Relaxed crystal structures

MnZrGeN3 (P4/nmm), relaxed in r2SCAN:
{"group": "P4/nmm", "origin": 2, "cell": {"a": 4.246, "c": 7.918}, "sites": [["Mn", "2c", 0.25, 0.25, 0.2966], ["Zr", "2a", 0.75, 0.25, 0], ["Ge", "2c", 0.25, 0.25, 0.6253], ["N", "2c", 0.25, 0.25, 0.0336], ["N", "4f", 0.75, 0.25, 0.2899]]}

MnZrGeN3 (P63mc), relaxed in r2SCAN:
{"group": "P6_3mc", "cell": {"a": 3.211, "c": 16.261}, "sites": [["N", "2b", "1/3", "2/3", 0], ["Zr", "2a", 0, 0, 0.0736], ["N", "2b", "2/3", "1/3", 0.1562], ["Mn", "2b", "1/3", "2/3", 0.2175], ["N", "2b", "1/3", "2/3", 0.3483], ["Ge", "2b", "2/3", "1/3", 0.3889]]}

MnZrGeN3 (Pc), relaxed in r2SCAN:
{"group": "Pc", "cell": {"a": 23.881, "b": 6.557, "c": 5.535, "beta": 90.13}, "sites": [["N", "2a", -0.0056, 0.8735, 0.0809], ["N", "2a", 0, 0.3742, 0.083], ["Zr", "2a", 0.0423, 0.8722, 0.4216], ["Zr", "2a", 0.041, 0.378, 0.4188], ["N", "2a", 0.098, 0.8774, 0.7537], ["N", "2a", 0.099, 0.3733, 0.7507], ["Zr", "2a", 0.1563, 0.8743, 0.0828], ["Zr", "2a", 0.1571, 0.3753, 0.0895], ["N", "2a", 0.2076, 0.8775, 0.422], ["N", "2a", 0.2136, 0.3732, 0.4231], ["Zr", "2a", 0.2645, 0.8862, 0.7587], ["Zr", "2a", 0.2626, 0.3618, 0.759], ["N", "2a", 0.3314, 0.8498, 0.0729], ["N", "2a", 0.3381, 0.4022, 0.1189], ["Ge", "2a", 0.3689, 0.3733, 0.4377], ["Mn", "2a", 0.3642, 0.8806, 0.4271], ["N", "2a", 0.4462, 0.3582, 0.4387], ["N", "2a", 0.4522, 0.8972, 0.399], ["Ge", "2a", 0.4767, 0.8766, 0.0783], ["Mn", "2a", 0.4777, 0.3701, 0.0822], ["N", "2a", 0.5544, 0.8562, 0.0722], ["N", "2a", 0.564, 0.3962, 0.1136], ["Ge", "2a", 0.587, 0.3749, 0.4365], ["Mn", "2a", 0.5869, 0.8732, 0.4287], ["N", "2a", 0.6646, 0.3555, 0.4457], ["N", "2a", 0.6736, 0.8958, 0.4044], ["Ge", "2a", 0.6969, 0.8755, 0.0821], ["Mn", "2a", 0.6974, 0.3737, 0.09], ["N", "2a", 0.7743, 0.8563, 0.0748], ["N", "2a", 0.7841, 0.3979, 0.1184], ["Ge", "2a", 0.8075, 0.3736, 0.4407], ["Mn", "2a", 0.8062, 0.8722, 0.4321], ["N", "2a", 0.8851, 0.351, 0.4485], ["N", "2a", 0.8923, 0.8946, 0.4065], ["Ge", "2a", 0.917, 0.8814, 0.0869], ["Mn", "2a", 0.9157, 0.3756, 0.0896]]}

MnZrGeN3 (P1), relaxed in r2SCAN:
{"group": "P1", "cell": {"a": 5.571, "b": 6.533, "c": 23.8, "alpha": 89.78, "beta": 89.2, "gamma": 90}, "sites": [["Mn", "1a", 0, 0, 0], ["Mn", "1a", 0.0001, 0.5176, 0.5619], ["Mn", "1a", 0.1389, 0.7654, 0.8947], ["Mn", "1a", 0.1578, 0.7631, 0.6705], ["Mn", "1a", 0.4872, 0.2506, 0.9984], ["Mn", "1a", 0.4901, 0.2562, 0.7808], ["Mn", "1a", 0.4975, 0.2663, 0.5656], ["Mn", "1a", 0.5, 0.7656, 0], ["Mn", "1a", 0.6392, 0.0036, 0.8945], ["Mn", "1a", 0.6561, 0.016, 0.6743], ["Mn", "1a", 0.9875, 0.5154, 0.9984], ["Mn", "1a", 0.9907, 0.5158, 0.7808], ["Zr", "1a", 0.1507, 0.2551, 0.2116], ["Zr", "1a", 0.1524, 0.7548, 0.2111], ["Zr", "1a", 0.3226, 0.0061, 0.1006], ["Zr", "1a", 0.3251, 0.5069, 0.0993], ["Zr", "1a", 0.4769, 0.7533, 0.3226], ["Zr", "1a", 0.4803, 0.2539, 0.3218], ["Zr", "1a", 0.6506, 0.5045, 0.2114], ["Zr", "1a", 0.6522, 0.0053, 0.2108], ["Zr", "1a", 0.8227, 0.7568, 0.1006], ["Zr", "1a", 0.8251, 0.256, 0.0992], ["Zr", "1a", 0.9776, 0.0023, 0.3219], ["Zr", "1a", 0.9786, 0.5036, 0.3211], ["Ge", "1a", 0.0029, 0.0145, 0.5602], ["Ge", "1a", 0.1361, 0.2597, 0.8895], ["Ge", "1a", 0.1444, 0.2628, 0.671], ["Ge", "1a", 0.1617, 0.2598, 0.4465], ["Ge", "1a", 0.1697, 0.7461, 0.4459], ["Ge", "1a", 0.4966, 0.7614, 0.7824], ["Ge", "1a", 0.5201, 0.7713, 0.5622], ["Ge", "1a", 0.6361, 0.5092, 0.8895], ["Ge", "1a", 0.6458, 0.5145, 0.6719], ["Ge", "1a", 0.6671, 0.0104, 0.4504], ["Ge", "1a", 0.6706, 0.504, 0.4488], ["Ge", "1a", 0.9982, 0.0103, 0.7822], ["N", "1a", 0.0099, 0.0306, 0.703], ["N", "1a", 0.1295, 0.7523, 0.3686], ["N", "1a", 0.1355, 0.2455, 0.8108], ["N", "1a", 0.1405, 0.2437, 0.5917], ["N", "1a", 0.1442, 0.2497, 0.371], ["N", "1a", 0.1619, 0.2589, 0.0445], ["N", "1a", 0.1647, 0.7554, 0.0456], ["N", "1a", 0.1744, 0.7816, 0.8047], ["N", "1a", 0.1908, 0.7881, 0.5796], ["N", "1a", 0.315, 0.0039, 0.2681], ["N", "1a", 0.315, 0.5045, 0.268], ["N", "1a", 0.4575, 0.279, 0.913], ["N", "1a", 0.4652, 0.2845, 0.6923], ["N", "1a", 0.4849, 0.2581, 0.475], ["N", "1a", 0.4894, 0.2566, 0.1538], ["N", "1a", 0.489, 0.7548, 0.1542], ["N", "1a", 0.4929, 0.737, 0.9179], ["N", "1a", 0.506, 0.7442, 0.7032], ["N", "1a", 0.6287, 0.7558, 0.488], ["N", "1a", 0.6354, 0.5256, 0.8108], ["N", "1a", 0.6381, 0.5064, 0.3731], ["N", "1a", 0.6433, 0.0015, 0.3747], ["N", "1a", 0.6441, 0.5368, 0.5935], ["N", "1a", 0.6619, 0.5057, 0.0446], ["N", "1a", 0.6646, 0.0091, 0.0456], ["N", "1a", 0.6749, 0.9897, 0.8042], ["N", "1a", 0.6873, 0, 0.5862], ["N", "1a", 0.8121, 0.7544, 0.2677], ["N", "1a", 0.8142, 0.2531, 0.2678], ["N", "1a", 0.9575, 0.4893, 0.913], ["N", "1a", 0.968, 0.494, 0.6921], ["N", "1a", 0.9833, 0.045, 0.4796], ["N", "1a", 0.9889, 0.0067, 0.1542], ["N", "1a", 0.9891, 0.4848, 0.4726], ["N", "1a", 0.9893, 0.5048, 0.1537], ["N", "1a", 0.9927, 0.0313, 0.918]]}

MnZrGeN3 (P1), relaxed in r2SCAN:
{"group": "P1", "cell": {"a": 4.572, "b": 4.588, "c": 40.888, "alpha": 88.35, "beta": 91.64, "gamma": 90.54}, "sites": [["Zr", "1a", 0.5, 0, 0], ["Zr", "1a", -0.0026, 0.5024, -0.0006], ["N", "1a", 0.0022, 0.0048, 0.0001], ["N", "1a", 0.4947, 0.4976, 0], ["Zr", "1a", 0.0132, 0.9879, 0.0549], ["Zr", "1a", 0.5123, 0.4868, 0.0552], ["N", "1a", 0.5129, 0.987, 0.0546], ["N", "1a", 0.0123, 0.488, 0.0545], ["Zr", "1a", 0.527, 0.9732, 0.1113], ["Zr", "1a", 0.0273, 0.4728, 0.1115], ["N", "1a", 0.0268, 0.9724, 0.1113], ["N", "1a", 0.5274, 0.4735, 0.1114], ["Zr", "1a", 0.0416, 0.9584, 0.1679], ["Zr", "1a", 0.5414, 0.4589, 0.1677], ["N", "1a", 0.5411, 0.9594, 0.1666], ["N", "1a", 0.0413, 0.4586, 0.1666], ["Zr", "1a", 0.5554, 0.9444, 0.2229], ["Zr", "1a", 0.0556, 0.445, 0.2229], ["N", "1a", 0.0562, 0.9447, 0.2252], ["N", "1a", 0.556, 0.4436, 0.2252], ["Zr", "1a", 0.07, 0.9298, 0.2815], ["Zr", "1a", 0.5707, 0.4299, 0.2815], ["N", "1a", 0.5687, 0.93, 0.2782], ["N", "1a", 0.0703, 0.4313, 0.2782], ["N", "1a", 0.0753, 0.9235, 0.3353], ["N", "1a", 0.5928, 0.4088, 0.3354], ["Ge", "1a", 0.3394, 0.1608, 0.3566], ["Ge", "1a", 0.8395, 0.6608, 0.3568], ["N", "1a", 0.5792, 0.8946, 0.3845], ["N", "1a", 0.1138, 0.4128, 0.3845], ["Ge", "1a", 0.3534, 0.6468, 0.4118], ["Mn", "1a", 0.8541, 0.1461, 0.4146], ["N", "1a", 0.1155, 0.8497, 0.4389], ["N", "1a", 0.605, 0.43, 0.4389], ["Ge", "1a", 0.8672, 0.6329, 0.4663], ["Mn", "1a", 0.3673, 0.1329, 0.4664], ["N", "1a", 0.6637, 0.8765, 0.4928], ["N", "1a", 0.0842, 0.3759, 0.4928], ["Ge", "1a", 0.8809, 0.1192, 0.5203], ["Mn", "1a", 0.3809, 0.6192, 0.5204], ["N", "1a", 0.1379, 0.9019, 0.5468], ["N", "1a", 0.6373, 0.3231, 0.5468], ["Ge", "1a", 0.3946, 0.1055, 0.5743], ["Mn", "1a", 0.8946, 0.6055, 0.5742], ["N", "1a", 0.6122, 0.8487, 0.6007], ["N", "1a", 0.1904, 0.3489, 0.6007], ["Ge", "1a", 0.4083, 0.5918, 0.6281], ["Mn", "1a", 0.9083, 0.0918, 0.6283], ["N", "1a", 0.1649, 0.7955, 0.6546], ["N", "1a", 0.665, 0.3747, 0.6546], ["Ge", "1a", 0.922, 0.5781, 0.6821], ["Mn", "1a", 0.4219, 0.0782, 0.6821], ["N", "1a", 0.7178, 0.8214, 0.7086], ["N", "1a", 0.1395, 0.3214, 0.7086], ["Ge", "1a", 0.9356, 0.0645, 0.736], ["Mn", "1a", 0.4357, 0.5644, 0.7362], ["N", "1a", 0.1925, 0.8476, 0.7625], ["N", "1a", 0.6922, 0.2678, 0.7625], ["Ge", "1a", 0.4493, 0.0508, 0.79], ["Mn", "1a", 0.9492, 0.5508, 0.7899], ["N", "1a", 0.6667, 0.7923, 0.8164], ["N", "1a", 0.2453, 0.2962, 0.8163], ["Ge", "1a", 0.463, 0.5372, 0.844], ["Mn", "1a", 0.9628, 0.0373, 0.8433], ["N", "1a", 0.221, 0.7483, 0.8702], ["N", "1a", 0.715, 0.3095, 0.8703], ["Ge", "1a", 0.9755, 0.5218, 0.8967], ["Mn", "1a", 0.4668, 0.0284, 0.9005], ["N", "1a", 0.757, 0.7564, 0.9219], ["N", "1a", 0.1989, 0.2894, 0.9251], ["Mn", "1a", 0.9751, 0.0051, 0.9506], ["Mn", "1a", 0.4943, 0.5278, 0.9497]]}

MnZrGeN3 (P-1), relaxed in r2SCAN:
{"group": "P-1", "cell": {"a": 3.123, "b": 8.009, "c": 6.363, "alpha": 75.21, "beta": 80.8, "gamma": 82.4}, "sites": [["Zr", "2i", 0.6606, 0.1779, 0.0494], ["N", "2i", 0.1706, 0.9919, 0.2105], ["N", "2i", 0.1707, 0.3253, 0.8589], ["N", "2i", 0.5198, 0.3251, 0.3136], ["Mn", "2i", 0.6484, 0.8501, 0.379], ["Ge", "2i", 0.0313, 0.5366, 0.6744]]}

MnZrGeN3 (C2), relaxed in r2SCAN:
{"group": "C2", "cell": {"a": 4.584, "b": 83.557, "c": 4.572, "beta": 90.17}, "sites": [["Mn", "2a", 0, 0, 0], ["Mn", "2a", 0, 0.1039, 0], ["Mn", "2a", 0, 0.3149, 0], ["Mn", "2a", 0, 0.4209, 0], ["Mn", "2a", 0, 0.5264, 0], ["Mn", "2a", 0, 0.8945, 0], ["Mn", "2b", 0, 0.0797, 0.5], ["Mn", "2b", 0, 0.3421, 0.5], ["Mn", "2b", 0, 0.4472, 0.5], ["Mn", "2b", 0, 0.5527, 0.5], ["Mn", "2b", 0, 0.8682, 0.5], ["Mn", "2b", 0, 0.9737, 0.5], ["Zr", "4c", 0.2466, 0.6372, 0.7446], ["Zr", "4c", 0.2487, 0.1652, 0.7514], ["Zr", "4c", 0.2492, 0.2798, 0.7499], ["Zr", "4c", 0.2498, 0.1931, 0.2499], ["Zr", "4c", 0.2496, 0.72, 0.2506], ["Zr", "4c", 0.2499, 0.7486, 0.7499], ["Ge", "2a", 0, 0.0528, 0], ["Ge", "2a", 0, 0.3681, 0], ["Ge", "2a", 0, 0.4736, 0], ["Ge", "2a", 0, 0.579, 0], ["Ge", "2a", 0, 0.8417, 0], ["Ge", "2a", 0, 0.9473, 0], ["Ge", "2b", 0, 0.0264, 0.5], ["Ge", "2b", 0, 0.3945, 0.5], ["Ge", "2b", 0, 0.5, 0.5], ["Ge", "2b", 0, 0.6065, 0.5], ["Ge", "2b", 0, 0.8155, 0.5], ["Ge", "2b", 0, 0.9209, 0.5], ["N", "4c", 0.2104, 0.3814, 0.25], ["N", "4c", 0.2105, 0.4869, 0.2499], ["N", "4c", 0.2107, 0.0397, 0.7503], ["N", "4c", 0.2105, 0.9342, 0.7499], ["N", "4c", 0.212, 0.5922, 0.2496], ["N", "4c", 0.2169, 0.8288, 0.7499], ["N", "4c", 0.2382, 0.8029, 0.2771], ["N", "4c", 0.2474, 0.1384, 0.7538], ["N", "4c", 0.2484, 0.0661, 0.2134], ["N", "4c", 0.2484, 0.8551, 0.2103], ["N", "4c", 0.2494, 0.6926, 0.2503], ["N", "4c", 0.25, 0.0133, 0.2893], ["N", "4c", 0.2497, 0.1648, 0.2497], ["N", "4c", 0.25, 0.2207, 0.2497], ["N", "4c", 0.2499, 0.4078, 0.7108], ["N", "4c", 0.2496, 0.7479, 0.2505], ["N", "4c", 0.2498, 0.7744, 0.7508], ["N", "4c", 0.2499, 0.9606, 0.2108]]}

MnGeN2 (Pmc21), relaxed in r2SCAN:
{"group": "Pmc2_1", "cell": {"a": 3.076, "b": 5.827, "c": 5.223}, "sites": [["Ge", "2a", 0, 0.3515, 0], ["N", "2a", 0, 0.3562, 0.3574], ["Mn", "2b", 0.5, 0.8504, -0.0053], ["N", "2b", 0.5, 0.8046, 0.3923]]}

MnZrGeN3 (Pm), relaxed in r2SCAN:
{"group": "Pm", "cell": {"a": 47.438, "b": 3.156, "c": 5.745, "beta": 91.27}, "sites": [["N", "1a", 0.001, 0, 0], ["N", "1b", 0.9942, 0.5, 0.5493], ["Zr", "1a", 0.0164, 0, 0.3551], ["Zr", "1b", 0.0232, 0.5, 0.8558], ["N", "1a", 0.0496, 0, 0.6807], ["N", "1b", 0.0485, 0.5, 0.2028], ["Zr", "1a", 0.0781, 0, 0.0342], ["Zr", "1b", 0.077, 0.5, 0.5252], ["N", "1a", 0.1053, 0, 0.3676], ["N", "1b", 0.1053, 0.5, 0.8633], ["Zr", "1a", 0.1332, 0, 0.7009], ["Zr", "1b", 0.1333, 0.5, 0.1988], ["N", "1a", 0.1613, 0, 0.0363], ["N", "1b", 0.1613, 0.5, 0.5366], ["Zr", "1a", 0.1892, 0, 0.3726], ["Zr", "1b", 0.1892, 0.5, 0.8731], ["N", "1a", 0.2171, 0, 0.708], ["N", "1b", 0.2171, 0.5, 0.2094], ["Zr", "1a", 0.2452, 0, 0.0443], ["Zr", "1b", 0.2454, 0.5, 0.5448], ["N", "1a", 0.2736, 0, 0.3793], ["N", "1b", 0.2735, 0.5, 0.8809], ["Zr", "1a", 0.3007, 0, 0.7174], ["Zr", "1b", 0.3011, 0.5, 0.2168], ["N", "1a", 0.3288, 0, 0.0512], ["N", "1b", 0.3281, 0.5, 0.5549], ["Mn", "1a", 0.3517, 0, 0.4052], ["Mn", "1b", 0.3518, 0.5, 0.8893], ["N", "1a", 0.3928, 0, 0.3942], ["N", "1b", 0.3941, 0.5, 0.9415], ["Ge", "1a", 0.4065, 0, 0.0999], ["Mn", "1b", 0.4046, 0.5, 0.5928], ["N", "1a", 0.4458, 0, 0.1007], ["N", "1b", 0.4488, 0.5, 0.5548], ["Ge", "1a", 0.4605, 0, 0.4039], ["Mn", "1b", 0.4608, 0.5, 0.9029], ["N", "1a", 0.5, 0, 0.4098], ["N", "1b", 0.5045, 0.5, 0.9611], ["Ge", "1a", 0.5159, 0, 0.1173], ["Mn", "1b", 0.5151, 0.5, 0.6139], ["N", "1a", 0.5553, 0, 0.1292], ["N", "1b", 0.5592, 0.5, 0.5795], ["Ge", "1a", 0.5708, 0, 0.4285], ["Mn", "1b", 0.5704, 0.5, 0.9303], ["N", "1a", 0.6103, 0, 0.4325], ["N", "1b", 0.6143, 0.5, 0.9837], ["Ge", "1a", 0.6259, 0, 0.1392], ["Mn", "1b", 0.6253, 0.5, 0.6369], ["N", "1a", 0.6653, 0, 0.1502], ["N", "1b", 0.6693, 0.5, 0.6007], ["Ge", "1a", 0.6809, 0, 0.4494], ["Mn", "1b", 0.6804, 0.5, 0.9515], ["N", "1a", 0.7203, 0, 0.4534], ["N", "1b", 0.7244, 0.5, 1.0051], ["Ge", "1a", 0.736, 0, 0.1602], ["Mn", "1b", 0.7352, 0.5, 0.6582], ["N", "1a", 0.7755, 0, 0.1722], ["N", "1b", 0.7793, 0.5, 0.6245], ["Ge", "1a", 0.7908, 0, 0.4721], ["Mn", "1b", 0.791, 0.5, 0.9752], ["N", "1a", 0.8302, 0, 0.48], ["N", "1b", 0.8349, 0.5, 1.0373], ["Ge", "1a", 0.8467, 0, 0.1901], ["Mn", "1b", 0.8436, 0.5, 0.6888], ["N", "1a", 0.8864, 0, 0.2107], ["N", "1b", 0.8875, 0.5, 0.6674], ["Ge", "1a", 0.899, 0, 0.5202], ["Mn", "1b", 0.9031, 0.5, 1.0149], ["N", "1a", 0.938, 0, 0.5386], ["N", "1b", 0.9482, 0.5, 0.9543], ["Ge", "1a", 0.9638, 0, 0.1156], ["Ge", "1b", 0.9564, 0.5, 0.6331]]}

MnZrGeN3 (P-1), relaxed in r2SCAN:
{"group": "P-1", "cell": {"a": 3.061, "b": 5.317, "c": 35.015, "alpha": 89.77, "beta": 89.06, "gamma": 89.98}, "sites": [["Mn", "2i", 0.1798, 0.4714, 0.3748], ["Mn", "2i", 0.1968, 0.9545, 0.2849], ["Mn", "2i", 0.208, 0.2661, 0.2251], ["Mn", "2i", 0.2248, 0.7512, 0.1355], ["Zr", "2i", 0.2777, 0.7642, 0.8515], ["Zr", "2i", 0.2892, 0.255, 0.7899], ["Zr", "2i", 0.306, 0.5229, 0.7004], ["Zr", "2i", 0.3175, 0.0141, 0.6387], ["Ge", "2i", 0.1655, 0.126, 0.4529], ["Ge", "2i", 0.2395, 0.0814, 0.0572], ["Ge", "2i", 0.2605, 0.4179, 0.9423], ["Ge", "2i", 0.3354, 0.3582, 0.5477], ["N", "2i", 0.1752, 0.1401, 0.3995], ["N", "2i", 0.1881, 0.7189, 0.3313], ["N", "2i", 0.1892, 0.2211, 0.3259], ["N", "2i", 0.2024, 0.6126, 0.255], ["N", "2i", 0.2157, 0.9993, 0.1835], ["N", "2i", 0.2167, 0.503, 0.1784], ["N", "2i", 0.2296, 0.0799, 0.1102], ["N", "2i", 0.2425, 0.4157, 0.0416], ["N", "2i", 0.2573, 0.0855, 0.9591], ["N", "2i", 0.2706, 0.4168, 0.889], ["N", "2i", 0.2976, 0.8898, 0.7449], ["N", "2i", 0.3247, 0.3602, 0.6015]]}
